Relaxed structures from a DFT study of these cases:
- WF6 adsorbed on a full inhibitor layer of butanethiol (bound by BuSH → C4H9S* + ½ H2; 5.6 per nm²) on bare TiN(100)
- the reaction WF6 → WF5* + F* at a full inhibitor layer of butanethiol (bound by BuSH → C4H9S* + ½ H2; 5.6 per nm²) on bare TiN(100)
- the reaction [C4H9S]* + WF6 → F* + [C4H9S]WF5 at a full inhibitor layer of butanethiol (bound by BuSH → C4H9S* + ½ H2; 5.6 per nm²) on bare TiN(100)
- WF6 adsorbed on a full inhibitor layer of butanethiol (bound by BuSH → C4H9S* + ½ H2; 5.6 per nm²), less one molecule per cell, on bare TiN(100)
- the reaction WF6 → WF6* (between the inhibitors) at a full inhibitor layer of butanethiol (bound by BuSH → C4H9S* + ½ H2; 5.6 per nm²), less one molecule per cell, on bare TiN(100)
- the reaction [C4H9S]* + WF6 → F* + [C4H9S]WF5 at a full inhibitor layer of butanethiol (bound by BuSH → C4H9S* + ½ H2; 5.6 per nm²), less one molecule per cell, on bare TiN(100)

They can include metastable forms and reference structures, such as a clean host or a free molecule. Learned potentials proposed many of the starting structures, and made any amorphous part.

A slab (C40F6H90N80S10Ti80W), relaxed in r2SCAN+rVV10 with the first 80 atoms held:
307
Lattice="13.3585 0 0 0 13.3585 0 0 0 30" pbc="T T F"
N 0 0 6
N 6.679 0 6
Ti 4.676 0.668 6
Ti 11.355 0.668 6
N 2.672 1.336 6
N 9.351 1.336 6
Ti 0.668 2.004 6
Ti 7.347 2.004 6
N 5.343 2.672 6
N 12.023 2.672 6
Ti 3.34 3.34 6
Ti 10.019 3.34 6
N 1.336 4.008 6
N 8.015 4.008 6
Ti 6.011 4.676 6
Ti 12.691 4.676 6
N 4.008 5.343 6
N 10.687 5.343 6
Ti 2.004 6.011 6
Ti 8.683 6.011 6
N 0 6.679 6
N 6.679 6.679 6
Ti 4.676 7.347 6
Ti 11.355 7.347 6
N 2.672 8.015 6
N 9.351 8.015 6
Ti 0.668 8.683 6
Ti 7.347 8.683 6
N 5.343 9.351 6
N 12.023 9.351 6
Ti 3.34 10.019 6
Ti 10.019 10.019 6
N 1.336 10.687 6
N 8.015 10.687 6
Ti 6.011 11.355 6
Ti 12.691 11.355 6
N 4.008 12.023 6
N 10.687 12.023 6
Ti 2.004 12.691 6
Ti 8.683 12.691 6
Ti 0 0 8.112
Ti 6.679 0 8.112
N 4.676 0.668 8.112
N 11.355 0.668 8.112
Ti 2.672 1.336 8.112
Ti 9.351 1.336 8.112
N 0.668 2.004 8.112
N 7.347 2.004 8.112
Ti 5.343 2.672 8.112
Ti 12.023 2.672 8.112
N 3.34 3.34 8.112
N 10.019 3.34 8.112
Ti 1.336 4.008 8.112
Ti 8.015 4.008 8.112
N 6.011 4.676 8.112
N 12.691 4.676 8.112
Ti 4.008 5.343 8.112
Ti 10.687 5.343 8.112
N 2.004 6.011 8.112
N 8.683 6.011 8.112
Ti 0 6.679 8.112
Ti 6.679 6.679 8.112
N 4.676 7.347 8.112
N 11.355 7.347 8.112
Ti 2.672 8.015 8.112
Ti 9.351 8.015 8.112
N 0.668 8.683 8.112
N 7.347 8.683 8.112
Ti 5.343 9.351 8.112
Ti 12.023 9.351 8.112
N 3.34 10.019 8.112
N 10.019 10.019 8.112
Ti 1.336 10.687 8.112
Ti 8.015 10.687 8.112
N 6.011 11.355 8.112
N 12.691 11.355 8.112
Ti 4.008 12.023 8.112
Ti 10.687 12.023 8.112
N 2.004 12.691 8.112
N 8.683 12.691 8.112
Ti 4.688 0.65 10.24
Ti 11.394 0.649 10.244
Ti 0.656 1.953 10.211
Ti 7.336 1.995 10.23
Ti 3.337 3.346 10.209
Ti 6.001 4.65 10.24
Ti 12.66 4.677 10.246
Ti 1.981 6.026 10.222
Ti 8.698 6.005 10.218
N 6.676 6.674 10.239
Ti 11.343 7.337 10.23
Ti 4.665 7.362 10.205
Ti 0.672 8.695 10.232
Ti 7.342 8.696 10.214
Ti 3.331 10.017 10.236
Ti 10.052 10.027 10.226
Ti 6.035 11.368 10.222
Ti 12.708 11.38 10.24
Ti 1.98 12.706 10.244
Ti 8.691 12.678 10.239
N 0.003 13.348 10.217
N 2.684 1.335 10.261
N 9.358 1.328 10.287
N 5.334 2.66 10.281
N 12.019 2.667 10.275
Ti 10.007 3.33 10.259
N 1.319 4.004 10.25
N 8.007 4.003 10.251
N 10.677 5.331 10.261
N 3.996 5.352 10.253
N 13.341 6.683 10.271
N 2.668 8.013 10.267
N 9.346 8.021 10.258
N 12.034 9.347 10.282
N 5.339 9.363 10.254
N 1.339 10.696 10.259
N 8.033 10.678 10.273
N 4.009 12.015 10.284
N 10.698 12.023 10.254
N 6.692 13.356 10.257
N 0.697 1.959 12.22
N 3.315 3.411 12.228
Ti 1.307 4.039 12.243
Ti 6.675 6.684 12.23
N 4.719 7.387 12.242
N 4.707 0.597 12.289
N 11.4 0.667 12.292
Ti 9.327 1.337 12.323
N 7.339 2.025 12.293
N 10.012 3.311 12.343
Ti 7.96 4.015 12.343
N 1.915 5.99 12.272
N 8.662 6.036 12.283
N 11.282 7.324 12.287
N 0.722 8.712 12.254
N 7.28 8.657 12.261
N 3.291 9.994 12.287
N 10.091 10.04 12.262
N 12.698 11.341 12.298
N 6.078 11.379 12.26
N 8.708 12.652 12.295
N 1.996 12.755 12.298
Ti 2.668 1.343 12.382
Ti 5.297 2.633 12.376
Ti 12.052 2.626 12.372
N 5.966 4.678 12.364
N 12.682 4.671 12.394
Ti 10.662 5.312 12.358
Ti 4.011 5.353 12.358
Ti 13.322 6.693 12.392
Ti 2.681 7.979 12.359
Ti 9.345 8.016 12.37
Ti 12.046 9.301 12.39
Ti 5.34 9.363 12.385
Ti 8.045 10.646 12.361
Ti 1.335 10.726 12.387
Ti 4.07 11.983 12.359
Ti 10.724 12.017 12.414
Ti 6.709 0.003 12.478
Ti 13.35 0.011 12.989
F 10.316 5.238 14.395
S 3.573 2.24 14.503
S 3.645 6.586 14.497
S 13.061 8.069 14.539
S 9.031 9.25 14.504
S 0.01 1.888 14.615
S 5.175 10.56 14.551
S 1.372 11.817 14.629
S 7.176 0.77 14.708
S 11.037 12.782 14.677
S 7.831 4.688 14.831
F 10.148 2.56 15.014
H 5.525 4.382 15.225
H 1.46 5.837 15.206
H 4.209 0.132 15.519
H 6.942 8.595 15.542
C 2.473 5.759 15.618
H 10.965 7.562 15.622
H 2.742 4.699 15.667
H 8.196 7.349 15.712
C 3.592 0.984 15.82
F 11.82 4.278 15.81
C 8.001 8.423 15.764
H 4.458 8.653 15.816
H 3.208 9.89 15.782
H 2.559 0.627 15.879
C 6.405 4.234 15.857
H 12.2 6.338 15.926
C 12.013 7.409 15.882
C 4.282 9.727 15.905
H 7.546 12.029 15.855
H 0.996 9.896 15.98
H 11.058 10.703 15.953
H 6.477 3.175 16.097
W 9.954 4.101 16.063
C 0.717 10.946 16.087
H 12.99 10.983 16.066
H 9.557 11.581 16.058
C 10.642 11.702 16.101
C 7.031 12.962 16.099
H 5.974 12.705 16.195
C 12.841 1.498 16.306
H 13.074 0.442 16.431
H 11.762 1.605 16.384
H 5.987 6.115 16.816
F 9.736 5.757 16.9
H 2.241 7.455 16.918
F 8.579 3.188 16.954
C 2.558 6.407 16.991
C 4.028 1.586 17.148
C 6.37 5.126 17.095
C 8.396 8.978 17.129
H 5.117 1.685 17.169
H 1.281 2.245 17.231
H 3.63 2.604 17.22
H 13.302 3.382 17.224
C 12.361 8.056 17.219
H 9.488 8.96 17.206
H 12.098 9.118 17.197
H 8.11 10.035 17.185
C 4.786 10.24 17.246
H 3.608 6.431 17.304
H 5.879 10.181 17.264
H 2.375 11.525 17.322
C 7.543 0.228 17.389
H 8.636 0.271 17.376
H 7.216 1.27 17.447
C 0.195 2.33 17.357
H 0.089 8.018 17.361
H 4.545 11.304 17.35
C 1.282 11.531 17.371
C 11.049 12.308 17.436
H 7.389 5.282 17.454
H 12.136 12.352 17.519
H 0.998 12.585 17.46
H 10.705 13.345 17.492
F 10.69 3.536 17.712
H 0.676 5.731 17.79
H 4.507 4.466 17.978
H 2 4.619 18.043
C 1.739 5.683 18.05
H 8.105 7.166 18.233
H 6.713 8.225 18.244
H 2.451 0.756 18.346
C 5.564 4.548 18.251
H 10.598 7.429 18.286
C 7.806 8.215 18.306
H 4.453 8.401 18.307
H 3.883 13.118 18.296
C 3.545 0.8 18.362
H 5.911 3.527 18.445
H 11.924 6.312 18.407
C 11.681 7.381 18.409
H 3.125 9.526 18.408
C 4.216 9.464 18.427
H 1.129 9.727 18.534
H 10.752 10.469 18.519
H 13.083 10.742 18.627
C 0.816 10.773 18.609
C 10.484 11.526 18.615
H 9.393 11.556 18.571
H 7.313 11.786 18.567
C 7.042 12.847 18.624
H 5.948 12.866 18.622
H 12.054 1.856 18.815
C 13.146 1.881 18.758
H 0.128 0.852 18.928
C 1.982 6.263 19.436
H 5.371 6.407 19.363
H 1.822 7.344 19.441
C 5.718 5.381 19.516
C 8.263 8.776 19.647
C 4.01 1.413 19.675
H 13.28 3.804 19.727
C 12.072 7.996 19.747
H 8.014 9.837 19.745
H 5.099 1.408 19.751
H 3.684 2.454 19.754
C 0.327 2.797 19.847
H 1.416 2.869 19.803
H 6.767 5.433 19.817
H 3.013 6.088 19.752
H 9.345 8.688 19.758
H 11.782 9.048 19.807
H 5.822 9.802 19.841
C 4.747 9.963 19.764
C 7.564 0.094 19.917
H 13.15 7.947 19.91
H 4.572 11.036 19.883
C 1.341 11.383 19.9
H 2.431 11.407 19.907
H 8.649 0.017 19.977
H 7.315 1.157 19.977
C 10.964 12.061 19.959
H 0.992 12.412 20.021
H 10.779 13.134 20.043
H 12.037 11.91 20.088
H 1.321 5.822 20.185
H 5.152 4.956 20.348
H 3.611 0.871 20.535
H 7.797 8.246 20.481
H 11.588 7.474 20.575
H 4.269 9.451 20.602
H 0.056 2.441 20.843
H 1.013 10.814 20.773
H 10.455 11.566 20.788
H 7.142 12.958 20.795

A slab (C36FH81N80S9Ti80), relaxed in r2SCAN+rVV10 with the first 80 atoms held:
287
Lattice="13.3585 0 0 0 13.3585 0 0 0 30" pbc="T T F"
N 0 0 6
N 6.679 0 6
Ti 4.676 0.668 6
Ti 11.355 0.668 6
N 2.672 1.336 6
N 9.351 1.336 6
Ti 0.668 2.004 6
Ti 7.347 2.004 6
N 5.343 2.672 6
N 12.023 2.672 6
Ti 3.34 3.34 6
Ti 10.019 3.34 6
N 1.336 4.008 6
N 8.015 4.008 6
Ti 6.011 4.676 6
Ti 12.691 4.676 6
N 4.008 5.343 6
N 10.687 5.343 6
Ti 2.004 6.011 6
Ti 8.683 6.011 6
N 0 6.679 6
N 6.679 6.679 6
Ti 4.676 7.347 6
Ti 11.355 7.347 6
N 2.672 8.015 6
N 9.351 8.015 6
Ti 0.668 8.683 6
Ti 7.347 8.683 6
N 5.343 9.351 6
N 12.023 9.351 6
Ti 3.34 10.019 6
Ti 10.019 10.019 6
N 1.336 10.687 6
N 8.015 10.687 6
Ti 6.011 11.355 6
Ti 12.691 11.355 6
N 4.008 12.023 6
N 10.687 12.023 6
Ti 2.004 12.691 6
Ti 8.683 12.691 6
Ti 0 0 8.112
Ti 6.679 0 8.112
N 4.676 0.668 8.112
N 11.355 0.668 8.112
Ti 2.672 1.336 8.112
Ti 9.351 1.336 8.112
N 0.668 2.004 8.112
N 7.347 2.004 8.112
Ti 5.343 2.672 8.112
Ti 12.023 2.672 8.112
N 3.34 3.34 8.112
N 10.019 3.34 8.112
Ti 1.336 4.008 8.112
Ti 8.015 4.008 8.112
N 6.011 4.676 8.112
N 12.691 4.676 8.112
Ti 4.008 5.343 8.112
Ti 10.687 5.343 8.112
N 2.004 6.011 8.112
N 8.683 6.011 8.112
Ti 0 6.679 8.112
Ti 6.679 6.679 8.112
N 4.676 7.347 8.112
N 11.355 7.347 8.112
Ti 2.672 8.015 8.112
Ti 9.351 8.015 8.112
N 0.668 8.683 8.112
N 7.347 8.683 8.112
Ti 5.343 9.351 8.112
Ti 12.023 9.351 8.112
N 3.34 10.019 8.112
N 10.019 10.019 8.112
Ti 1.336 10.687 8.112
Ti 8.015 10.687 8.112
N 6.011 11.355 8.112
N 12.691 11.355 8.112
Ti 4.008 12.023 8.112
Ti 10.687 12.023 8.112
N 2.004 12.691 8.112
N 8.683 12.691 8.112
Ti 4.668 0.678 10.235
Ti 11.374 0.667 10.226
Ti 7.356 1.992 10.201
Ti 3.352 3.342 10.224
Ti 10.06 3.325 10.238
N 8.025 4.011 10.242
Ti 5.991 4.67 10.245
Ti 12.677 4.674 10.238
Ti 1.996 5.996 10.25
Ti 8.713 6.033 10.211
N 6.682 6.675 10.24
Ti 11.337 7.329 10.231
Ti 4.666 7.365 10.208
N 9.342 8.021 10.25
Ti 0.672 8.68 10.226
Ti 7.339 8.682 10.214
Ti 3.323 10.012 10.234
Ti 10.032 9.994 10.229
N 8.016 10.686 10.239
Ti 12.68 11.341 10.232
Ti 5.999 11.375 10.207
Ti 2.022 12.7 10.226
Ti 8.683 12.695 10.217
N 6.674 0.009 10.255
N 2.665 1.347 10.269
N 9.366 1.328 10.269
Ti 0.638 2.005 10.252
N 5.353 2.67 10.274
N 12.026 2.672 10.259
N 1.333 3.997 10.287
N 10.686 5.333 10.265
N 4.003 5.354 10.272
N 13.353 6.675 10.275
N 2.667 8.004 10.271
N 12.024 9.334 10.279
N 5.336 9.367 10.261
N 1.33 10.694 10.266
N 4.007 12.02 10.267
N 10.683 12.014 10.258
N 0.009 13.345 10.277
N 7.42 2.027 12.218
N 3.407 3.384 12.242
Ti 8.021 4.007 12.222
Ti 6.68 6.687 12.233
N 4.731 7.396 12.231
N 0.725 8.714 12.242
Ti 8.009 10.689 12.237
N 6.061 11.396 12.235
N 8.61 12.668 12.249
N 4.628 0.648 12.313
N 11.4 0.664 12.252
Ti 9.372 1.261 12.348
N 0.619 1.965 12.315
N 10.008 3.318 12.335
N 12.698 4.695 12.347
N 1.938 5.973 12.315
N 8.654 6.013 12.316
N 11.294 7.318 12.257
N 7.302 8.693 12.292
N 3.279 9.992 12.306
N 12.621 11.305 12.286
N 2.071 12.726 12.253
Ti 6.665 0.047 12.371
Ti 2.692 1.35 12.397
Ti 5.376 2.667 12.39
Ti 1.348 3.971 12.372
N 6.025 4.681 12.412
Ti 4.018 5.365 12.389
Ti 0.002 6.676 12.395
Ti 2.686 7.988 12.384
Ti 12.029 9.309 12.371
Ti 5.328 9.391 12.373
N 10.028 10.024 12.371
Ti 1.334 10.7 12.379
Ti 4.034 12 12.38
Ti 10.689 11.996 12.372
Ti 0.017 13.336 12.376
Ti 11.994 2.667 12.539
Ti 10.666 5.362 12.503
Ti 9.326 8.04 12.451
F 10.488 5.373 14.296
S 6.424 1.472 14.512
S 2.506 2.665 14.536
S 3.674 6.77 14.507
S 13.134 8.013 14.52
S 4.997 10.788 14.527
S 0.954 12.061 14.496
S 10.22 13.096 14.521
H 6.93 7.279 14.636
H 8.055 12.042 14.749
S 9.057 8.423 14.792
S 11.961 2.731 14.878
H 9.615 3.281 14.924
H 12.175 11.148 15.143
H 2.856 9.929 15.245
H 1.592 5.823 15.282
H 8.211 6.23 15.305
C 7.786 7.239 15.338
H 4.315 0.703 15.392
H 11.196 6.936 15.433
C 8.959 12.104 15.373
H 0.656 1.457 15.504
H 9.349 11.087 15.477
C 10.315 2.864 15.651
C 3.808 10.142 15.745
C 13.113 11.362 15.667
C 5.305 0.882 15.821
C 2.554 6.054 15.75
C 12.163 7.218 15.837
H 9.998 1.843 15.875
C 1.594 1.858 15.886
H 0.162 10.407 16.003
H 3.003 5.106 16.054
H 12.692 6.298 16.11
H 4.209 9.19 16.1
H 2.2 1.005 16.207
H 5.694 13.278 16.164
H 3.194 12.053 16.517
H 12.397 13.221 16.461
H 8.056 0.258 16.609
H 4.821 2.828 16.591
H 5.446 6.444 16.565
H 1.83 7.874 16.638
H 0.768 3.676 16.655
H 10.537 4.739 16.683
C 7.261 7.578 16.727
H 6.774 8.56 16.689
H 11.434 9.026 16.708
C 8.603 12.675 16.737
C 12.88 12.31 16.832
C 10.319 3.694 16.922
H 8.176 3.851 16.915
C 2.385 6.982 16.946
C 3.613 11.115 16.9
C 5.252 1.89 16.962
C 1.34 2.822 17.032
C 11.975 8.132 17.033
H 6.865 11.44 17.013
H 0.488 12.615 17.249
H 6.276 2.123 17.278
H 6.776 5.554 17.28
C 6.287 6.534 17.261
H 3.372 7.325 17.275
H 4.587 11.36 17.338
H 9.523 12.922 17.278
H 2.294 3.216 17.402
H 8.109 7.682 17.413
H 12.943 8.469 17.422
H 11.087 11.328 17.503
H 11.112 3.344 17.592
C 8.968 3.574 17.622
H 1.722 10.322 17.557
H 8.339 10.746 17.645
C 7.783 11.687 17.559
H 10.259 7.045 17.68
H 12.989 1.773 17.776
H 0.696 5.956 17.807
H 3.427 1.185 17.867
H 8.79 2.52 17.87
C 12.034 11.68 17.931
C 2.705 10.55 17.986
C 1.689 6.298 18.117
C 11.179 7.436 18.129
C 4.458 1.392 18.165
C 0.572 2.166 18.172
H 3.109 9.593 18.334
H 12.54 10.785 18.309
H 2.246 5.393 18.382
H 4.869 0.435 18.504
H 1.132 1.297 18.54
H 11.734 6.561 18.49
H 11.235 0.173 18.738
H 8.985 5.483 18.653
C 5.782 6.881 18.655
H 5.293 7.86 18.663
H 2.14 12.46 18.848
C 8.861 4.422 18.882
C 7.456 12.226 18.945
H 6.939 13.186 18.879
H 4.067 3.359 18.992
H 13.068 3.98 18.989
H 5.06 6.145 19.016
H 10.239 9.206 18.952
H 1.013 8.106 19.116
C 11.761 12.636 19.083
C 2.547 11.497 19.168
C 4.471 2.394 19.312
C 0.292 3.118 19.326
C 1.567 7.192 19.344
C 10.832 8.352 19.293
H 7.889 4.3 19.365
H 6.607 6.921 19.372
H 6.819 11.54 19.507
H 8.369 12.387 19.524
H 12.695 12.966 19.546
H 9.633 4.149 19.605
H 3.511 11.693 19.643
H 5.489 2.568 19.668
H 2.553 7.489 19.71
H 1.221 3.498 19.76
H 11.734 8.748 19.768
H 1.876 11.086 19.925
H 11.151 12.166 19.857
H 13.087 2.625 20.122
H 10.256 7.828 20.058
H 3.874 2.046 20.158
H 1.048 6.681 20.158

A molecule (C4F5H9SW), relaxed in r2SCAN+rVV10:
20
C4F5H9SW
C -2.108 0.243 2.373
C -1.927 -0.286 0.957
C -0.785 0.415 0.227
C -0.612 -0.137 -1.18
S 0.714 0.711 -2.099
H -1.202 0.095 2.963
H -2.329 1.312 2.366
H -2.928 -0.264 2.883
H -2.855 -0.157 0.389
H -1.729 -1.363 0.985
H -0.978 1.49 0.179
H 0.145 0.285 0.786
H -1.511 0.018 -1.778
H -0.378 -1.201 -1.167
W 2.8 -0.069 -1.424
F 2.965 1.079 0.025
F 1.831 -1.32 -0.455
F 3.493 1.257 -2.493
F 3.071 -1.236 -2.838
F 4.325 -0.873 -0.699

A slab (C36F6H81N80S9Ti80W), relaxed in r2SCAN+rVV10 with the first 80 atoms held:
293
Lattice="13.3585 0 0 0 13.3585 0 0 0 30" pbc="T T F"
N 0 0 6
N 6.679 0 6
Ti 4.676 0.668 6
Ti 11.355 0.668 6
N 2.672 1.336 6
N 9.351 1.336 6
Ti 0.668 2.004 6
Ti 7.347 2.004 6
N 5.343 2.672 6
N 12.023 2.672 6
Ti 3.34 3.34 6
Ti 10.019 3.34 6
N 1.336 4.008 6
N 8.015 4.008 6
Ti 6.011 4.676 6
Ti 12.691 4.676 6
N 4.008 5.343 6
N 10.687 5.343 6
Ti 2.004 6.011 6
Ti 8.683 6.011 6
N 0 6.679 6
N 6.679 6.679 6
Ti 4.676 7.347 6
Ti 11.355 7.347 6
N 2.672 8.015 6
N 9.351 8.015 6
Ti 0.668 8.683 6
Ti 7.347 8.683 6
N 5.343 9.351 6
N 12.023 9.351 6
Ti 3.34 10.019 6
Ti 10.019 10.019 6
N 1.336 10.687 6
N 8.015 10.687 6
Ti 6.011 11.355 6
Ti 12.691 11.355 6
N 4.008 12.023 6
N 10.687 12.023 6
Ti 2.004 12.691 6
Ti 8.683 12.691 6
Ti 0 0 8.112
Ti 6.679 0 8.112
N 4.676 0.668 8.112
N 11.355 0.668 8.112
Ti 2.672 1.336 8.112
Ti 9.351 1.336 8.112
N 0.668 2.004 8.112
N 7.347 2.004 8.112
Ti 5.343 2.672 8.112
Ti 12.023 2.672 8.112
N 3.34 3.34 8.112
N 10.019 3.34 8.112
Ti 1.336 4.008 8.112
Ti 8.015 4.008 8.112
N 6.011 4.676 8.112
N 12.691 4.676 8.112
Ti 4.008 5.343 8.112
Ti 10.687 5.343 8.112
N 2.004 6.011 8.112
N 8.683 6.011 8.112
Ti 0 6.679 8.112
Ti 6.679 6.679 8.112
N 4.676 7.347 8.112
N 11.355 7.347 8.112
Ti 2.672 8.015 8.112
Ti 9.351 8.015 8.112
N 0.668 8.683 8.112
N 7.347 8.683 8.112
Ti 5.343 9.351 8.112
Ti 12.023 9.351 8.112
N 3.34 10.019 8.112
N 10.019 10.019 8.112
Ti 1.336 10.687 8.112
Ti 8.015 10.687 8.112
N 6.011 11.355 8.112
N 12.691 11.355 8.112
Ti 4.008 12.023 8.112
Ti 10.687 12.023 8.112
N 2.004 12.691 8.112
N 8.683 12.691 8.112
Ti 4.695 0.655 10.212
Ti 11.374 0.672 10.217
N 2.677 1.336 10.234
Ti 0.652 1.997 10.209
Ti 7.364 2.022 10.242
Ti 10.022 3.32 10.246
Ti 5.996 4.661 10.244
Ti 12.7 4.686 10.221
N 10.681 5.347 10.241
Ti 1.98 6.004 10.241
Ti 8.665 6.026 10.211
Ti 4.682 7.335 10.239
Ti 11.337 7.373 10.222
Ti 0.678 8.689 10.221
Ti 7.329 8.678 10.237
Ti 3.331 10 10.231
Ti 10.024 10.034 10.22
Ti 12.675 11.344 10.23
Ti 6.028 11.358 10.222
Ti 2.019 12.666 10.201
Ti 8.674 12.7 10.246
N 6.686 0.012 10.269
N 9.361 1.331 10.28
N 5.342 2.666 10.273
N 12.025 2.681 10.261
Ti 3.339 3.361 10.253
N 1.329 4.001 10.275
N 8.016 4.015 10.277
N 3.993 5.346 10.281
N 6.672 6.668 10.274
N 13.343 6.692 10.266
N 2.673 7.998 10.273
N 9.337 8.032 10.263
N 5.336 9.353 10.269
N 12.024 9.35 10.264
N 1.331 10.686 10.263
N 8.02 10.684 10.269
N 4.019 12.004 10.256
N 10.683 12.036 10.268
N 0.012 13.341 10.26
N 4.62 0.618 12.241
N 11.447 0.694 12.243
Ti 2.692 1.333 12.213
N 0.712 1.934 12.24
Ti 10.678 5.349 12.223
N 8.727 6.057 12.238
N 2.08 12.698 12.215
N 7.422 2.039 12.298
N 5.937 4.64 12.307
N 12.649 4.746 12.281
N 1.905 5.98 12.296
N 11.277 7.342 12.282
N 4.727 7.373 12.271
N 0.719 8.71 12.256
N 7.276 8.652 12.296
N 3.271 9.979 12.29
N 10.077 10.059 12.253
N 12.629 11.328 12.295
N 6.074 11.387 12.252
N 8.619 12.667 12.3
Ti 6.668 0.041 12.373
Ti 9.393 1.335 12.392
Ti 5.343 2.667 12.388
Ti 12.059 2.668 12.375
N 3.324 3.328 12.44
N 10.037 3.346 12.424
Ti 1.274 3.998 12.37
Ti 8.027 4.02 12.394
Ti 3.972 5.334 12.4
Ti 6.694 6.646 12.38
Ti 13.325 6.724 12.369
Ti 2.684 7.983 12.373
Ti 9.33 8.061 12.372
Ti 12.033 9.34 12.378
Ti 5.337 9.367 12.379
Ti 1.333 10.707 12.371
Ti 8.025 10.683 12.377
Ti 4.032 11.981 12.358
Ti 10.685 12.051 12.378
Ti 0.034 13.32 12.367
S 10.302 0.112 14.491
S 6.034 1.465 14.517
S 13.313 3.017 14.519
S 7.666 5.401 14.529
S 3.589 6.7 14.523
S 12.933 8.189 14.539
S 8.917 9.495 14.511
S 4.92 10.789 14.5
S 0.981 12.178 14.473
H 3.883 0.4 14.713
H 11.985 4.985 14.862
H 1.399 5.904 15.145
H 2.74 9.954 15.129
H 8.105 12.682 15.127
H 5.505 4.579 15.202
H 6.74 8.672 15.158
H 12.16 11.482 15.244
H 10.747 7.445 15.275
C 4.558 0.909 15.417
H 3.555 2.819 15.417
C 12.356 4.189 15.521
H 10.481 3.126 15.561
C 6.459 4.73 15.717
C 2.353 6.015 15.673
C 7.689 8.835 15.68
C 3.69 10.108 15.655
C 13.134 11.639 15.72
C 9.02 12.952 15.667
C 11.707 7.634 15.77
H 8.426 1.6 16.044
H 6.819 3.746 16.026
H 2.694 5.017 15.964
H 8.055 7.854 15.995
H 4.055 9.122 15.953
H 4.883 0.149 16.13
H 1.908 1.077 16.062
C 3.826 2.033 16.136
H 0.119 10.671 16.091
H 13.05 4.652 16.227
H 12.07 6.688 16.17
H 9.379 12.051 16.17
C 11.212 3.523 16.274
H 12.686 0.257 16.431
H 11.118 9.565 16.521
H 7.08 10.71 16.546
H 3.025 11.943 16.548
C 8.761 0.74 16.632
H 5.867 6.604 16.578
H 1.804 7.884 16.564
H 10.127 5.336 16.679
C 2.569 1.506 16.821
H 11.604 2.66 16.824
C 13.048 12.665 16.839
H 4.495 2.492 16.872
H 1.49 3.373 16.941
C 6.288 5.651 16.914
C 2.206 6.919 16.89
C 11.546 8.634 16.907
C 7.499 9.754 16.879
C 3.503 11.011 16.865
H 9.706 1.031 17.103
C 10.54 4.493 17.242
H 0.696 12.855 17.225
H 7.273 5.872 17.342
H 3.202 7.117 17.304
H 12.537 8.881 17.305
H 8.477 9.974 17.322
H 4.483 11.283 17.273
H 6.898 13.217 17.265
H 8.627 3.49 17.44
H 2.85 0.688 17.491
H 5.622 8.899 17.485
H 1.688 10.082 17.549
C 1.817 2.57 17.604
H 4.41 4.823 17.565
H 0.321 6.142 17.587
H 9.684 7.84 17.646
H 11.144 12.024 17.617
C 7.732 0.412 17.711
H 11.306 4.907 17.909
C 6.597 9.125 17.936
C 5.398 5.037 17.988
C 1.323 6.333 17.988
C 10.678 8.088 18.037
C 2.673 10.344 17.955
C 12.159 12.212 17.989
H 7.305 1.345 18.091
H 0.925 2.153 18.08
C 9.436 3.858 18.076
H 7.018 8.159 18.235
H 3.144 9.395 18.233
H 5.813 4.068 18.288
H 1.722 5.361 18.294
H 2.443 3.005 18.386
H 11.106 7.145 18.394
H 12.527 11.253 18.371
H 8.779 12.051 18.534
H 9.811 3.011 18.657
H 11.72 0.829 18.765
H 9.008 4.577 18.777
F 4.86 0.53 18.891
H 0.782 8.213 18.934
H 10.14 10.017 18.884
H 6.003 10.979 18.905
H 2.05 12.173 18.946
C 8.327 12.987 18.872
H 4.831 6.9 18.951
C 12.12 13.232 19.117
C 5.251 5.925 19.216
C 1.212 7.245 19.203
C 10.553 9.057 19.204
C 6.406 9.998 19.167
C 2.512 11.214 19.191
H 9.105 0.214 19.367
H 13.123 0.059 19.509
H 2.194 7.433 19.643
H 3.482 11.425 19.646
H 7.575 12.736 19.62
H 6.22 6.106 19.687
H 11.53 9.256 19.652
H 7.356 10.165 19.68
H 5.719 9.536 19.879
H 1.89 10.728 19.946
H 11.494 12.894 19.945
F 4.273 2.853 19.982
H 4.599 5.465 19.959
H 0.581 6.801 19.975
H 9.904 8.658 19.986
F 2.88 0.735 20.595
W 4.685 1.161 20.638
F 6.479 1.638 20.638
F 5.111 12.822 21.255
F 4.512 1.762 22.378
